Relaxed surfaces of Mo3Sn (Pm-3n)

Miller indices refer to the conventional cell with roughly a = 5.1 Å. A slab's termination, or an adsorbate's site, needn't be the most stable one. Unless it was free, the lattice is the bulk crystal's, which may come from another functional.

A (100) slab (36 Mo and 12 Sn atoms), relaxed in r2SCAN:
48
Lattice="7.2026 0 0 0 7.2026 0 0 0 29.859" pbc="T T F"
Mo 1.801 1.801 7.644
Sn 3.759 3.759 8.178
Sn 7.045 7.045 8.178
Mo 4.429 0.999 8.745
Mo 6.375 2.602 8.745
Mo 0.999 4.429 8.745
Mo 2.602 6.375 8.745
Mo 5.402 5.402 9.745
Mo 1.801 1.801 9.876
Mo 6.349 0.896 11.034
Mo 4.455 2.706 11.034
Mo 2.706 4.455 11.034
Mo 0.896 6.349 11.034
Sn 7.183 3.621 11.181
Sn 3.621 7.183 11.181
Mo 5.402 5.402 12.305
Mo 1.801 1.801 12.453
Sn 3.617 3.617 13.613
Sn 7.187 7.187 13.613
Mo 4.5 0.902 13.687
Mo 6.304 2.699 13.687
Mo 0.902 4.5 13.687
Mo 2.699 6.304 13.687
Mo 1.801 1.801 14.925
Mo 5.402 5.402 14.935
Sn 3.586 0.016 16.247
Mo 6.3 0.899 16.172
Mo 4.504 2.702 16.172
Sn 0.016 3.586 16.247
Mo 2.702 4.504 16.172
Mo 0.899 6.3 16.172
Mo 5.402 5.402 17.406
Mo 1.801 1.801 17.554
Sn 0.019 0.019 18.678
Sn 3.582 3.582 18.678
Mo 4.497 0.854 18.825
Mo 6.307 2.748 18.825
Mo 0.854 4.497 18.825
Mo 2.748 6.307 18.825
Mo 5.402 5.402 19.983
Mo 1.801 1.801 20.114
Mo 6.204 0.828 21.114
Mo 4.6 2.774 21.114
Mo 2.774 4.6 21.114
Mo 0.828 6.204 21.114
Sn 3.443 0.158 21.681
Sn 0.158 3.443 21.681
Mo 5.402 5.402 22.215

A (100) slab (18 Mo and 6 Sn atoms), relaxed in r2SCAN with the first 8 atoms held:
24
Lattice="5.093 0 0 0 5.093 0 0 0 28.5858" pbc="T T F"
Mo 0 2.547 12.383
Sn 0 0 13.656
Mo 2.547 1.273 13.656
Mo 2.547 3.82 13.656
Mo 0 2.547 14.93
Mo 1.273 0 16.203
Mo 3.82 0 16.203
Sn 2.547 2.547 16.203
Mo 0 2.547 7.507
Sn 0 0 8.243
Mo 2.547 1.279 8.642
Mo 2.547 3.814 8.642
Mo 0 2.547 9.808
Mo 1.244 0 11.03
Mo 3.849 0 11.03
Sn 2.547 2.547 11.137
Mo 0 2.547 17.554
Sn 0 0 18.669
Mo 2.547 1.305 18.798
Mo 2.547 3.788 18.798
Mo 0 2.547 20.11
Mo 1.293 0 21.05
Mo 3.8 0 21.05
Sn 2.547 2.547 21.568

A (210) slab (60 Mo and 20 Sn atoms), relaxed in r2SCAN:
80
Lattice="5.093 0 0 0 22.7766 0 0 0 25.9683" pbc="T T F"
Sn 0 0.037 7.172
Sn 2.547 14.642 7.943
Sn 2.547 3.307 7.958
Mo 0 4.584 8.227
Mo 0 15.897 8.2
Mo 2.547 0.452 8.425
Mo 2.547 6.094 8.617
Mo 2.547 11.895 8.602
Mo 2.547 17.418 8.61
Mo 1.243 20.683 8.585
Mo 3.85 20.683 8.585
Mo 1.237 9.344 8.655
Mo 3.856 9.344 8.655
Mo 0 2.313 9.001
Mo 0 13.702 9.068
Sn 0 18.326 9.315
Sn 0 6.998 9.365
Mo 0 11.398 10.039
Mo 0 0.01 10.113
Mo 2.547 1.773 10.571
Mo 1.283 4.586 10.611
Mo 3.81 4.586 10.611
Mo 1.286 15.94 10.62
Mo 3.807 15.94 10.62
Mo 2.547 7.395 10.7
Mo 2.547 13.185 10.651
Mo 2.547 18.749 10.673
Sn 2.547 21.672 10.779
Sn 2.547 10.293 10.865
Mo 0 20.496 11.237
Mo 0 9.151 11.304
Sn 0 2.321 11.803
Sn 0 13.685 11.874
Mo 0 18.194 12.324
Mo 0 6.82 12.356
Mo 1.245 0.004 12.94
Mo 3.848 0.004 12.94
Mo 2.547 2.858 12.927
Sn 2.547 5.694 12.984
Mo 2.547 8.53 13.041
Mo 1.245 11.385 13.029
Mo 3.848 11.385 13.029
Mo 2.547 14.243 13.001
Sn 2.547 17.082 12.984
Mo 2.547 19.922 12.968
Mo 0 4.569 13.612
Mo 0 15.971 13.645
Sn 0 20.48 14.094
Sn 0 9.067 14.165
Mo 0 2.238 14.664
Mo 0 13.669 14.731
Sn 2.547 1.095 15.104
Sn 2.547 12.493 15.189
Mo 2.547 3.993 15.268
Mo 2.547 15.416 15.295
Mo 1.286 18.225 15.348
Mo 3.807 18.225 15.348
Mo 2.547 20.98 15.317
Mo 1.283 6.802 15.357
Mo 3.81 6.802 15.357
Mo 2.547 9.616 15.397
Mo 0 11.378 15.855
Mo 0 22.767 15.929
Sn 0 4.39 16.603
Sn 0 15.839 16.654
Mo 0 20.463 16.9
Mo 0 9.076 16.968
Mo 1.237 2.044 17.314
Mo 3.856 2.044 17.314
Mo 2.547 5.294 17.351
Mo 1.243 13.482 17.383
Mo 3.85 13.482 17.383
Mo 2.547 16.747 17.358
Mo 2.547 22.27 17.366
Mo 2.547 10.936 17.544
Mo 0 6.804 17.741
Mo 0 18.268 17.768
Sn 2.547 8.081 18.01
Sn 2.547 19.523 18.025
Sn 0 11.352 18.796

A (211) slab (30 Mo and 10 Sn atoms), relaxed in r2SCAN:
40
Lattice="7.2026 0 0 0 8.8214 0 0 0 23.9365" pbc="T T F"
Sn 7.037 2.847 7.541
Sn 0.165 7.258 7.541
Mo 2.583 3.699 7.571
Mo 4.62 8.11 7.571
Mo 1.969 0.759 7.859
Mo 5.234 5.17 7.859
Mo 4.313 2.275 8.38
Mo 2.889 6.686 8.38
Mo 6.263 0.687 9.334
Mo 0.94 5.097 9.334
Mo 1.701 2.216 9.816
Mo 5.502 6.627 9.816
Sn 3.559 0.014 9.994
Sn 3.643 4.424 9.994
Mo 6.376 3.666 10.368
Mo 0.827 8.076 10.368
Mo 4.529 2.183 11.409
Mo 2.673 6.593 11.409
Sn 0 1.47 11.968
Mo 1.769 3.676 11.968
Sn 0 5.881 11.968
Mo 5.434 8.086 11.968
Mo 2.673 0.758 12.527
Mo 4.529 5.168 12.527
Mo 6.376 3.685 13.569
Mo 0.827 8.096 13.569
Sn 3.643 2.927 13.943
Sn 3.559 7.337 13.943
Mo 5.502 0.725 14.121
Mo 1.701 5.135 14.121
Mo 0.94 2.254 14.602
Mo 6.263 6.665 14.602
Mo 2.889 0.665 15.557
Mo 4.313 5.076 15.557
Mo 5.234 2.181 16.077
Mo 1.969 6.592 16.077
Sn 0.165 0.093 16.396
Mo 2.583 3.652 16.366
Sn 7.037 4.504 16.396
Mo 4.62 8.063 16.366

A (110) slab (18 Mo and 6 Sn atoms), relaxed in r2SCAN:
24
Lattice="5.093 0 0 0 7.2026 0 0 0 25.3839" pbc="T T F"
Sn 0 0.016 7.21
Mo 2.547 0.709 8.259
Mo 0 2.715 8.314
Mo 1.22 5.446 9.182
Mo 3.873 5.446 9.182
Mo 2.547 2.705 9.724
Mo 0 0.965 9.932
Sn 2.547 0.04 10.932
Sn 0 3.589 10.932
Mo 2.547 4.504 11.759
Mo 0 6.276 11.799
Mo 1.273 1.803 12.692
Mo 3.82 1.803 12.692
Mo 0 4.504 13.625
Mo 2.547 6.276 13.585
Sn 0 0.04 14.452
Sn 2.547 3.589 14.452
Mo 2.547 0.965 15.451
Mo 0 2.705 15.66
Mo 1.327 5.446 16.202
Mo 3.766 5.446 16.202
Mo 0 0.709 17.124
Mo 2.547 2.715 17.07
Sn 2.547 0.016 18.174

A (310) slab (84 Mo and 28 Sn atoms), relaxed in r2SCAN:
112
Lattice="5.093 0 0 0 32.211 0 0 0 25.8539" pbc="T T F"
Sn 2.547 19.448 7.528
Sn 2.547 3.057 7.595
Mo 1.278 29.867 7.713
Mo 3.815 29.867 7.713
Mo 2.547 0.274 7.937
Sn 0 11.266 7.882
Mo 2.547 16.734 7.852
Mo 0 4.262 8.016
Mo 0 20.544 8.027
Sn 0 27.37 7.979
Mo 0 18.212 8.513
Mo 0 1.981 8.606
Mo 2.547 5.717 8.614
Mo 2.547 21.996 8.676
Mo 1.233 8.944 8.997
Mo 3.86 8.944 8.997
Sn 2.547 14.316 9.069
Mo 2.547 11.479 9.18
Mo 0 15.785 9.248
Mo 1.283 25.211 9.259
Mo 3.81 25.211 9.259
Mo 0 31.791 9.273
Sn 0 6.516 9.443
Mo 2.547 27.808 9.416
Sn 0 22.784 9.501
Mo 0 13.321 9.948
Mo 2.547 17.417 10.012
Sn 2.547 30.641 9.994
Mo 2.547 1.297 10.126
Mo 0 29.418 10.271
Mo 1.289 4.001 10.43
Mo 3.804 4.001 10.43
Mo 1.292 20.219 10.401
Mo 3.801 20.219 10.401
Mo 2.547 6.773 10.838
Mo 0 10.877 10.77
Mo 2.547 22.988 10.951
Mo 0 27.04 11.051
Sn 2.547 9.648 11.293
Sn 0 17.801 11.284
Sn 0 1.613 11.398
Mo 2.547 12.525 11.421
Mo 0 8.436 11.607
Sn 2.547 25.864 11.628
Mo 1.295 15.279 11.81
Mo 3.798 15.279 11.81
Mo 0 24.59 11.792
Mo 2.547 28.616 11.869
Mo 1.239 31.41 12.279
Mo 3.854 31.41 12.279
Mo 0 6.022 12.407
Mo 0 22.136 12.448
Mo 2.547 18.169 12.488
Mo 2.547 2.02 12.6
Sn 0 12.904 12.741
Sn 2.547 4.832 12.927
Sn 2.547 20.937 12.927
Sn 0 28.971 13.113
Mo 2.547 7.643 13.254
Mo 0 3.641 13.447
Mo 0 19.739 13.406
Mo 2.547 23.705 13.365
Mo 1.239 10.464 13.575
Mo 3.854 10.464 13.575
Mo 2.547 13.258 13.985
Mo 1.295 26.596 14.044
Mo 3.798 26.596 14.044
Mo 0 17.284 14.062
Mo 0 1.227 14.247
Sn 2.547 16.011 14.226
Mo 2.547 29.349 14.433
Sn 0 8.05 14.456
Sn 2.547 0.015 14.561
Sn 0 24.073 14.57
Mo 0 14.835 14.803
Mo 2.547 18.887 14.902
Mo 2.547 2.891 15.016
Mo 0 30.997 15.084
Mo 1.289 5.663 15.424
Mo 3.804 5.663 15.424
Mo 1.292 21.655 15.453
Mo 3.801 21.655 15.453
Mo 0 12.457 15.583
Mo 2.547 8.366 15.728
Mo 2.547 24.457 15.842
Sn 2.547 11.233 15.86
Mo 0 28.553 15.906
Sn 0 3.147 16.411
Mo 2.547 14.067 16.438
Sn 0 19.09 16.353
Mo 0 10.084 16.581
Mo 1.283 16.664 16.595
Mo 3.81 16.664 16.595
Mo 0 26.089 16.606
Mo 2.547 30.395 16.674
Sn 2.547 27.558 16.785
Mo 1.233 0.719 16.857
Mo 3.86 0.719 16.857
Mo 2.547 3.946 17.24
Mo 0 7.683 17.248
Mo 2.547 19.878 17.178
Mo 0 23.662 17.341
Mo 0 5.401 17.838
Mo 0 21.33 17.827
Mo 2.547 9.389 17.917
Sn 0 14.504 17.875
Mo 2.547 25.14 18.002
Sn 0 30.609 17.972
Mo 1.278 12.007 18.141
Mo 3.815 12.007 18.141
Sn 2.547 6.607 18.259
Sn 2.547 22.427 18.326
